Relaxed surfaces of InY3O6 (Ia-3)

Miller indices refer to the conventional cell with roughly a = 10.5 Å. A slab's termination, or an adsorbate's site, needn't be the most stable one. Unless it was free, the lattice is the bulk crystal's, which may come from another functional.

A (111) slab with H added as an adsorbate (1 H, 12 In, 72 O and 36 Y atoms), relaxed in r2SCAN with the first 62 atoms held:
121
Lattice="14.8598 0 0 7.4299 12.869 0 0 0 23.4595" pbc="T T F"
O 14.85 2.01 6.484
O 9.176 11.872 6.484
O 20.553 11.856 6.484
O 3.774 1.957 6.824
O 11.278 2.29 6.824
O 7.237 8.622 6.824
O 7.227 2.162 6.889
O 9.374 5.177 6.889
O 5.689 5.529 6.889
O 12.723 5.159 6.975
O 18.89 8.439 6.975
O 12.966 12.14 6.975
In 0 0 7.228
Y 9.284 2.981 7.249
Y 5.37 3.338 7.249
Y 7.636 6.55 7.249
Y 11.503 0.158 7.371
Y 1.816 2.828 7.371
Y 8.971 9.882 7.371
Y 13.22 3.064 7.546
Y 20.456 9.917 7.546
Y 10.903 12.757 7.546
In 7.321 0.113 7.579
In 11.101 6.284 7.579
In 3.867 6.472 7.579
Y 14.503 6.253 7.746
Y 17.052 9.433 7.746
Y 13.024 10.051 7.746
O 16.493 7.242 7.852
O 12.885 7.833 7.852
O 15.201 10.662 7.852
O 9.335 0.7 8.057
O 3.368 4.435 8.057
O 9.586 7.735 8.057
O 15.169 4.202 8.308
O 10.914 10.5 8.308
O 18.496 11.036 8.308
O 13.14 0.945 8.556
O 1.679 1.017 8.556
O 7.471 10.907 8.556
O 5.763 3.249 9.421
O 9.165 3.366 9.421
O 7.362 6.254 9.421
O 7.097 0.069 9.741
O 11.252 6.112 9.741
O 3.941 6.688 9.741
O 12.903 3.536 9.866
O 14.537 6.454 9.914
O 16.862 9.362 9.914
O 20.206 9.406 9.866
O 13.181 9.922 9.914
O 11.47 12.796 9.866
Y 9.034 1.188 10.259
Y 3.942 4.451 10.259
Y 9.314 7.23 10.259
Y 16.66 7.155 10.28
Y 12.726 7.733 10.28
Y 15.193 10.85 10.28
In 7.43 4.29 10.48
In 14.86 4.29 10.48
In 11.145 10.724 10.48
In 18.575 10.724 10.48
Y 2.132 0.847 10.675
Y 5.542 1.352 10.693
Y 13.056 1.417 10.677
Y 10.917 4.128 10.69
Y 5.834 7.387 10.675
Y 7.103 10.594 10.681
O 9.119 11.524 11.049
O 15.18 2.129 11.051
O 16.818 5.072 11.124
O 10.826 8.646 11.109
O 16.928 12.047 11.122
O 20.262 12.07 11.064
O 10.919 1.887 11.225
O 3.605 2.469 11.226
O 7.761 8.509 11.24
O 7.5 2.315 11.54
O 5.695 5.204 11.532
O 9.1 5.333 11.536
O 13.167 7.529 12.4
O 16.572 7.708 12.448
O 14.888 10.471 12.437
O 14.552 4.374 12.665
O 18.612 10.411 12.707
O 11.386 10.941 12.657
O 5.295 0.825 12.893
O 11.487 4.16 12.892
O 5.493 7.85 12.861
O 1.993 0.755 13.111
O 13.219 1.333 13.117
O 7.095 10.795 13.099
Y 15.216 2.316 13.221
Y 9.265 11.404 13.222
Y 20.116 12.018 13.238
In 11.005 2.124 13.388
In 3.75 2.272 13.387
Y 16.497 5.499 13.427
In 7.525 8.479 13.414
Y 11.361 8.686 13.422
Y 16.721 11.608 13.362
Y 13.023 5.717 13.607
Y 18.321 8.371 13.558
In 14.784 8.513 13.577
Y 13.323 11.554 13.569
Y 7.221 2.025 13.703
Y 9.48 5.241 13.704
Y 5.584 5.571 13.696
O 10.826 0.147 13.993
O 2.127 3.422 13.999
O 9.334 9.327 14.005
O 9.163 3.052 14.068
O 5.486 3.384 14.066
O 7.616 6.405 14.064
O 15.065 12.802 14.14
O 18.445 6.284 14.155
O 11.082 6.618 14.156
O 14.867 6.576 14.474
O 13.139 9.561 14.46
O 16.6 9.585 14.673
H 16.383 9.612 15.61

A (111) slab with H added as an adsorbate (1 H, 12 In, 72 O and 36 Y atoms, net moment 1 μB), relaxed in r2SCAN with the first 62 atoms held:
121
Lattice="14.8598 0 0 7.4299 12.869 0 0 0 23.4595" pbc="T T F"
O 14.85 2.01 6.484
O 9.176 11.872 6.484
O 20.553 11.856 6.484
O 3.774 1.957 6.824
O 11.278 2.29 6.824
O 7.237 8.622 6.824
O 7.227 2.162 6.889
O 9.374 5.177 6.889
O 5.689 5.529 6.889
O 12.723 5.159 6.975
O 18.89 8.439 6.975
O 12.966 12.14 6.975
In 0 0 7.228
Y 9.284 2.981 7.249
Y 5.37 3.338 7.249
Y 7.636 6.55 7.249
Y 11.503 0.158 7.371
Y 1.816 2.828 7.371
Y 8.971 9.882 7.371
Y 13.22 3.064 7.546
Y 20.456 9.917 7.546
Y 10.903 12.757 7.546
In 7.321 0.113 7.579
In 11.101 6.284 7.579
In 3.867 6.472 7.579
Y 14.503 6.253 7.746
Y 17.052 9.433 7.746
Y 13.024 10.051 7.746
O 16.493 7.242 7.852
O 12.885 7.833 7.852
O 15.201 10.662 7.852
O 9.335 0.7 8.057
O 3.368 4.435 8.057
O 9.586 7.735 8.057
O 15.169 4.202 8.308
O 10.914 10.5 8.308
O 18.496 11.036 8.308
O 13.14 0.945 8.556
O 1.679 1.017 8.556
O 7.471 10.907 8.556
O 5.763 3.249 9.421
O 9.165 3.366 9.421
O 7.362 6.254 9.421
O 7.097 0.069 9.741
O 11.252 6.112 9.741
O 3.941 6.688 9.741
O 12.903 3.536 9.866
O 14.537 6.454 9.914
O 16.862 9.362 9.914
O 20.206 9.406 9.866
O 13.181 9.922 9.914
O 11.47 12.796 9.866
Y 9.034 1.188 10.259
Y 3.942 4.451 10.259
Y 9.314 7.23 10.259
Y 16.66 7.155 10.28
Y 12.726 7.733 10.28
Y 15.193 10.85 10.28
In 7.43 4.29 10.48
In 14.86 4.29 10.48
In 11.145 10.724 10.48
In 18.575 10.724 10.48
Y 2.134 0.839 10.672
Y 5.539 1.353 10.696
Y 13.052 1.414 10.676
Y 10.915 4.128 10.692
Y 5.842 7.389 10.686
Y 7.115 10.581 10.713
O 15.176 2.119 11.046
O 9.144 11.517 11.024
O 20.227 12.074 11.043
O 16.813 5.07 11.12
O 10.831 8.641 11.093
O 16.927 12.046 11.116
O 10.915 1.887 11.213
O 3.602 2.468 11.213
O 7.75 8.502 11.307
O 7.501 2.311 11.538
O 5.698 5.167 11.518
O 9.105 5.321 11.524
O 13.17 7.523 12.394
O 14.887 10.468 12.43
O 16.561 7.703 12.455
O 11.415 10.937 12.632
O 14.539 4.369 12.657
O 18.601 10.403 12.709
O 5.386 7.752 12.791
O 5.289 0.817 12.888
O 11.487 4.146 12.894
O 7.136 11.004 13.02
O 2.018 0.769 13.104
O 13.196 1.354 13.112
Y 15.21 2.31 13.211
Y 9.276 11.406 13.214
Y 20.099 12.024 13.222
In 10.995 2.121 13.375
In 3.734 2.266 13.375
Y 16.483 5.498 13.438
Y 11.348 8.687 13.412
Y 16.717 11.6 13.359
Y 13.011 5.717 13.604
Y 18.321 8.352 13.584
In 7.444 8.474 13.599
In 14.78 8.507 13.577
Y 13.324 11.544 13.567
Y 7.209 2.025 13.702
Y 9.462 5.23 13.697
Y 5.548 5.558 13.685
O 10.805 0.158 13.989
O 2.111 3.417 13.993
O 9.351 9.354 13.984
O 9.162 3.035 14.061
O 5.453 3.359 14.064
O 7.585 6.306 14.057
O 11.068 6.615 14.133
O 15.063 12.803 14.125
O 18.403 6.268 14.2
O 14.846 6.57 14.48
O 13.138 9.553 14.457
O 16.572 9.589 14.679
H 16.344 9.613 15.611

A (111) slab with H added as an adsorbate (1 H, 12 In, 72 O and 36 Y atoms), relaxed in r2SCAN with the first 62 atoms held:
121
Lattice="14.8598 0 0 7.4299 12.869 0 0 0 23.4595" pbc="T T F"
O 14.85 2.01 6.484
O 9.176 11.872 6.484
O 20.553 11.856 6.484
O 3.774 1.957 6.824
O 11.278 2.29 6.824
O 7.237 8.622 6.824
O 7.227 2.162 6.889
O 9.374 5.177 6.889
O 5.689 5.529 6.889
O 12.723 5.159 6.975
O 18.89 8.439 6.975
O 12.966 12.14 6.975
In 0 0 7.228
Y 9.284 2.981 7.249
Y 5.37 3.338 7.249
Y 7.636 6.55 7.249
Y 11.503 0.158 7.371
Y 1.816 2.828 7.371
Y 8.971 9.882 7.371
Y 13.22 3.064 7.546
Y 20.456 9.917 7.546
Y 10.903 12.757 7.546
In 7.321 0.113 7.579
In 11.101 6.284 7.579
In 3.867 6.472 7.579
Y 14.503 6.253 7.746
Y 17.052 9.433 7.746
Y 13.024 10.051 7.746
O 16.493 7.242 7.852
O 12.885 7.833 7.852
O 15.201 10.662 7.852
O 9.335 0.7 8.057
O 3.368 4.435 8.057
O 9.586 7.735 8.057
O 15.169 4.202 8.308
O 10.914 10.5 8.308
O 18.496 11.036 8.308
O 13.14 0.945 8.556
O 1.679 1.017 8.556
O 7.471 10.907 8.556
O 5.763 3.249 9.421
O 9.165 3.366 9.421
O 7.362 6.254 9.421
O 7.097 0.069 9.741
O 11.252 6.112 9.741
O 3.941 6.688 9.741
O 12.903 3.536 9.866
O 14.537 6.454 9.914
O 16.862 9.362 9.914
O 20.206 9.406 9.866
O 13.181 9.922 9.914
O 11.47 12.796 9.866
Y 9.034 1.188 10.259
Y 3.942 4.451 10.259
Y 9.314 7.23 10.259
Y 16.66 7.155 10.28
Y 12.726 7.733 10.28
Y 15.193 10.85 10.28
In 7.43 4.29 10.48
In 14.86 4.29 10.48
In 11.145 10.724 10.48
In 18.575 10.724 10.48
Y 2.133 0.855 10.664
Y 5.547 1.351 10.697
Y 13.055 1.416 10.679
Y 10.918 4.126 10.699
Y 5.82 7.384 10.68
Y 7.118 10.589 10.697
O 15.178 2.127 11.047
O 9.13 11.534 11.048
O 16.812 5.046 11.102
O 10.817 8.651 11.12
O 16.95 12.041 11.092
O 20.298 12.076 11.056
O 10.919 1.894 11.22
O 3.603 2.466 11.215
O 7.758 8.502 11.307
O 7.498 2.32 11.538
O 5.691 5.182 11.524
O 9.101 5.329 11.526
O 13.19 7.564 12.405
O 16.545 7.635 12.414
O 14.822 10.561 12.401
O 11.384 10.939 12.639
O 14.525 4.384 12.654
O 18.67 10.41 12.669
O 5.377 7.782 12.809
O 5.27 0.836 12.896
O 11.48 4.159 12.911
O 1.987 0.769 13.108
O 13.214 1.347 13.107
O 7.171 10.868 13.11
Y 15.197 2.339 13.209
Y 9.298 11.488 13.232
Y 20.108 12.016 13.227
In 10.992 2.11 13.382
In 3.745 2.292 13.375
Y 16.473 5.514 13.429
Y 11.472 8.72 13.4
Y 16.704 11.537 13.412
In 7.309 8.45 13.488
Y 13.019 5.753 13.594
Y 18.196 8.406 13.603
Y 13.335 11.587 13.588
Y 7.22 2.038 13.709
Y 9.464 5.241 13.693
Y 5.509 5.563 13.696
In 14.884 8.574 13.734
O 10.841 0.142 13.987
O 2.117 3.418 13.981
O 9.17 3.05 14.063
O 5.455 3.376 14.074
O 7.565 6.317 14.075
O 11.041 6.677 14.115
O 15.061 12.839 14.136
O 18.386 6.282 14.193
O 14.837 6.562 14.491
O 13.158 9.579 14.468
O 16.588 9.61 14.483
O 9.675 9.663 14.52
H 9.34 9.262 15.325

A (111) slab with H added as an adsorbate (1 H, 12 In, 72 O and 36 Y atoms, net moment 1 μB), relaxed in r2SCAN with the first 62 atoms held:
121
Lattice="14.8598 0 0 7.4299 12.869 0 0 0 23.4595" pbc="T T F"
O 14.85 2.01 6.484
O 9.176 11.872 6.484
O 20.553 11.856 6.484
O 3.774 1.957 6.824
O 11.278 2.29 6.824
O 7.237 8.622 6.824
O 7.227 2.162 6.889
O 9.374 5.177 6.889
O 5.689 5.529 6.889
O 12.723 5.159 6.975
O 18.89 8.439 6.975
O 12.966 12.14 6.975
In 0 0 7.228
Y 9.284 2.981 7.249
Y 5.37 3.338 7.249
Y 7.636 6.55 7.249
Y 11.503 0.158 7.371
Y 1.816 2.828 7.371
Y 8.971 9.882 7.371
Y 13.22 3.064 7.546
Y 20.456 9.917 7.546
Y 10.903 12.757 7.546
In 7.321 0.113 7.579
In 11.101 6.284 7.579
In 3.867 6.472 7.579
Y 14.503 6.253 7.746
Y 17.052 9.433 7.746
Y 13.024 10.051 7.746
O 16.493 7.242 7.852
O 12.885 7.833 7.852
O 15.201 10.662 7.852
O 9.335 0.7 8.057
O 3.368 4.435 8.057
O 9.586 7.735 8.057
O 15.169 4.202 8.308
O 10.914 10.5 8.308
O 18.496 11.036 8.308
O 13.14 0.945 8.556
O 1.679 1.017 8.556
O 7.471 10.907 8.556
O 5.763 3.249 9.421
O 9.165 3.366 9.421
O 7.362 6.254 9.421
O 7.097 0.069 9.741
O 11.252 6.112 9.741
O 3.941 6.688 9.741
O 12.903 3.536 9.866
O 14.537 6.454 9.914
O 16.862 9.362 9.914
O 20.206 9.406 9.866
O 13.181 9.922 9.914
O 11.47 12.796 9.866
Y 9.034 1.188 10.259
Y 3.942 4.451 10.259
Y 9.314 7.23 10.259
Y 16.66 7.155 10.28
Y 12.726 7.733 10.28
Y 15.193 10.85 10.28
In 7.43 4.29 10.48
In 14.86 4.29 10.48
In 11.145 10.724 10.48
In 18.575 10.724 10.48
Y 2.134 0.853 10.663
Y 5.546 1.35 10.697
Y 13.056 1.417 10.678
Y 10.918 4.126 10.699
Y 5.818 7.383 10.682
Y 7.12 10.59 10.705
O 15.178 2.127 11.046
O 9.132 11.535 11.043
O 16.812 5.046 11.102
O 10.814 8.65 11.119
O 16.952 12.042 11.091
O 20.297 12.077 11.051
O 10.919 1.893 11.218
O 3.603 2.467 11.214
O 7.756 8.494 11.323
O 7.498 2.322 11.538
O 5.688 5.18 11.522
O 9.1 5.327 11.523
O 13.188 7.567 12.406
O 16.544 7.635 12.413
O 14.825 10.563 12.4
O 11.393 10.941 12.625
O 14.521 4.385 12.652
O 18.672 10.408 12.668
O 5.373 7.777 12.812
O 5.27 0.836 12.894
O 11.479 4.157 12.911
O 1.99 0.775 13.106
O 13.213 1.35 13.106
O 7.176 10.896 13.099
Y 15.196 2.341 13.208
Y 9.302 11.493 13.235
Y 20.11 12.017 13.223
In 10.992 2.108 13.381
In 3.74 2.287 13.373
Y 16.468 5.514 13.43
Y 11.47 8.729 13.41
Y 16.704 11.537 13.413
In 7.298 8.416 13.497
Y 13.014 5.757 13.591
Y 18.191 8.405 13.603
Y 13.334 11.585 13.588
Y 7.218 2.035 13.709
Y 9.462 5.234 13.692
Y 5.497 5.549 13.695
In 14.884 8.573 13.733
O 10.841 0.142 13.988
O 2.114 3.419 13.98
O 9.17 3.044 14.062
O 5.448 3.368 14.078
O 7.553 6.282 14.063
O 11.032 6.68 14.107
O 15.061 12.839 14.135
O 18.38 6.281 14.194
O 14.833 6.561 14.491
O 13.165 9.579 14.467
O 16.589 9.61 14.485
O 9.78 9.765 14.596
H 9.365 9.361 15.36

A (111) slab (12 In, 72 O and 36 Y atoms), relaxed in HSE06+D4 with the first 62 atoms held:
120
Lattice="14.8598 0 0 7.4299 12.869 0 0 0 23.4595" pbc="T T F"
O 14.85 2.01 6.484
O 9.176 11.872 6.484
O 20.553 11.856 6.484
O 3.774 1.957 6.824
O 11.278 2.29 6.824
O 7.237 8.622 6.824
O 7.227 2.162 6.889
O 9.374 5.177 6.889
O 5.689 5.529 6.889
O 12.723 5.159 6.975
O 18.89 8.439 6.975
O 12.966 12.14 6.975
In 0 0 7.228
Y 9.284 2.981 7.249
Y 5.37 3.338 7.249
Y 7.636 6.55 7.249
Y 11.503 0.158 7.371
Y 1.816 2.828 7.371
Y 8.971 9.882 7.371
Y 13.22 3.064 7.546
Y 20.456 9.917 7.546
Y 10.903 12.757 7.546
In 7.321 0.113 7.579
In 11.101 6.284 7.579
In 3.867 6.472 7.579
Y 14.503 6.253 7.746
Y 17.052 9.433 7.746
Y 13.024 10.051 7.746
O 16.493 7.242 7.852
O 12.885 7.833 7.852
O 15.201 10.662 7.852
O 9.335 0.7 8.057
O 3.368 4.435 8.057
O 9.586 7.735 8.057
O 15.169 4.202 8.308
O 10.914 10.5 8.308
O 18.496 11.036 8.308
O 13.14 0.945 8.556
O 1.679 1.017 8.556
O 7.471 10.907 8.556
O 5.763 3.249 9.421
O 9.165 3.366 9.421
O 7.362 6.254 9.421
O 7.097 0.069 9.741
O 11.252 6.112 9.741
O 3.941 6.688 9.741
O 12.903 3.536 9.866
O 14.537 6.454 9.914
O 16.862 9.362 9.914
O 20.206 9.406 9.866
O 13.181 9.922 9.914
O 11.47 12.796 9.866
Y 9.034 1.188 10.259
Y 3.942 4.451 10.259
Y 9.314 7.23 10.259
Y 16.66 7.155 10.28
Y 12.726 7.733 10.28
Y 15.193 10.85 10.28
In 7.43 4.29 10.48
In 14.86 4.29 10.48
In 11.145 10.724 10.48
In 18.575 10.724 10.48
Y 2.136 0.842 10.66
Y 5.545 1.35 10.673
Y 13.062 1.429 10.66
Y 10.918 4.127 10.673
Y 5.827 7.392 10.673
Y 7.091 10.598 10.66
O 15.186 2.128 11.019
O 9.11 11.522 11.019
O 20.283 12.088 11.019
O 16.82 5.048 11.079
O 10.821 8.648 11.079
O 16.938 12.042 11.079
O 10.92 1.892 11.189
O 3.609 2.466 11.189
O 7.762 8.511 11.189
O 7.493 2.323 11.516
O 5.696 5.218 11.516
O 9.101 5.327 11.516
O 13.172 7.568 12.382
O 16.579 7.624 12.382
O 14.828 10.546 12.382
O 14.553 4.377 12.63
O 18.653 10.415 12.63
O 11.374 10.947 12.63
O 5.271 0.851 12.871
O 11.487 4.139 12.871
O 5.532 7.878 12.871
O 1.961 0.736 13.066
O 13.242 1.33 13.066
O 7.087 10.803 13.066
Y 15.225 2.319 13.171
Y 9.256 11.393 13.171
Y 20.099 12.026 13.171
In 10.979 2.108 13.333
In 3.766 2.307 13.333
In 7.545 8.454 13.333
Y 16.497 5.513 13.385
Y 11.386 8.695 13.385
Y 16.697 11.53 13.385
Y 13.042 5.755 13.537
Y 18.215 8.417 13.537
Y 13.323 11.566 13.537
Y 7.217 2.027 13.669
Y 9.496 5.237 13.669
Y 5.576 5.606 13.669
In 14.86 8.579 13.715
O 10.833 0.147 13.934
O 2.141 3.414 13.934
O 9.316 9.308 13.934
O 9.162 3.049 14.019
O 5.489 3.41 14.019
O 7.638 6.41 14.019
O 18.443 6.291 14.083
O 11.087 6.621 14.083
O 15.05 12.826 14.083
O 14.859 6.568 14.429
O 13.119 9.586 14.429
O 16.602 9.584 14.429

A (111) slab with H added as an adsorbate (1 H, 12 In, 72 O and 36 Y atoms, net moment 1 μB), relaxed in HSE06+D4 with the first 62 atoms held:
121
Lattice="14.8598 0 0 7.4299 12.869 0 0 0 23.4595" pbc="T T F"
O 14.85 2.01 6.484
O 9.176 11.872 6.484
O 20.553 11.856 6.484
O 3.774 1.957 6.824
O 11.278 2.29 6.824
O 7.237 8.622 6.824
O 7.227 2.162 6.889
O 9.374 5.177 6.889
O 5.689 5.529 6.889
O 12.723 5.159 6.975
O 18.89 8.439 6.975
O 12.966 12.14 6.975
In 0 0 7.228
Y 9.284 2.981 7.249
Y 5.37 3.338 7.249
Y 7.636 6.55 7.249
Y 11.503 0.158 7.371
Y 1.816 2.828 7.371
Y 8.971 9.882 7.371
Y 13.22 3.064 7.546
Y 20.456 9.917 7.546
Y 10.903 12.757 7.546
In 7.321 0.113 7.579
In 11.101 6.284 7.579
In 3.867 6.472 7.579
Y 14.503 6.253 7.746
Y 17.052 9.433 7.746
Y 13.024 10.051 7.746
O 16.493 7.242 7.852
O 12.885 7.833 7.852
O 15.201 10.662 7.852
O 9.335 0.7 8.057
O 3.368 4.435 8.057
O 9.586 7.735 8.057
O 15.169 4.202 8.308
O 10.914 10.5 8.308
O 18.496 11.036 8.308
O 13.14 0.945 8.556
O 1.679 1.017 8.556
O 7.471 10.907 8.556
O 5.763 3.249 9.421
O 9.165 3.366 9.421
O 7.362 6.254 9.421
O 7.097 0.069 9.741
O 11.252 6.112 9.741
O 3.941 6.688 9.741
O 12.903 3.536 9.866
O 14.537 6.454 9.914
O 16.862 9.362 9.914
O 20.206 9.406 9.866
O 13.181 9.922 9.914
O 11.47 12.796 9.866
Y 9.034 1.188 10.259
Y 3.942 4.451 10.259
Y 9.314 7.23 10.259
Y 16.66 7.155 10.28
Y 12.726 7.733 10.28
Y 15.193 10.85 10.28
In 7.43 4.29 10.48
In 14.86 4.29 10.48
In 11.145 10.724 10.48
In 18.575 10.724 10.48
Y 2.137 0.833 10.653
Y 5.538 1.354 10.668
Y 13.055 1.42 10.657
Y 10.914 4.126 10.664
Y 5.843 7.39 10.657
Y 7.11 10.585 10.694
O 15.18 2.117 11.021
O 9.145 11.514 11
O 20.222 12.079 11.014
O 16.815 5.074 11.105
O 10.834 8.637 11.079
O 16.921 12.046 11.1
O 10.916 1.889 11.182
O 3.602 2.465 11.18
O 7.747 8.502 11.277
O 7.495 2.31 11.51
O 5.699 5.171 11.491
O 9.111 5.318 11.497
O 13.168 7.531 12.371
O 16.556 7.698 12.43
O 14.898 10.465 12.409
O 14.54 4.365 12.635
O 11.414 10.938 12.612
O 18.605 10.403 12.683
O 5.386 7.745 12.753
O 5.288 0.817 12.851
O 11.486 4.142 12.86
O 7.137 11.041 12.98
O 2.016 0.765 13.067
O 13.205 1.355 13.072
Y 15.217 2.304 13.168
Y 9.27 11.405 13.173
Y 20.101 12.037 13.177
In 10.989 2.121 13.327
In 3.736 2.267 13.324
Y 16.72 11.6 13.327
Y 16.479 5.495 13.403
Y 11.349 8.69 13.377
Y 13.007 5.717 13.549
Y 18.323 8.346 13.526
In 7.464 8.447 13.54
In 14.777 8.503 13.544
Y 13.329 11.544 13.516
Y 5.547 5.561 13.638
Y 7.202 2.022 13.653
Y 9.469 5.221 13.651
O 10.806 0.163 13.931
O 2.115 3.414 13.932
O 9.349 9.353 13.926
O 9.155 3.031 13.997
O 5.452 3.363 13.999
O 7.59 6.292 13.998
O 18.402 6.267 14.137
O 11.068 6.612 14.07
O 15.062 12.805 14.061
O 14.836 6.566 14.428
O 13.144 9.561 14.406
O 16.587 9.584 14.634
H 16.386 9.609 15.571
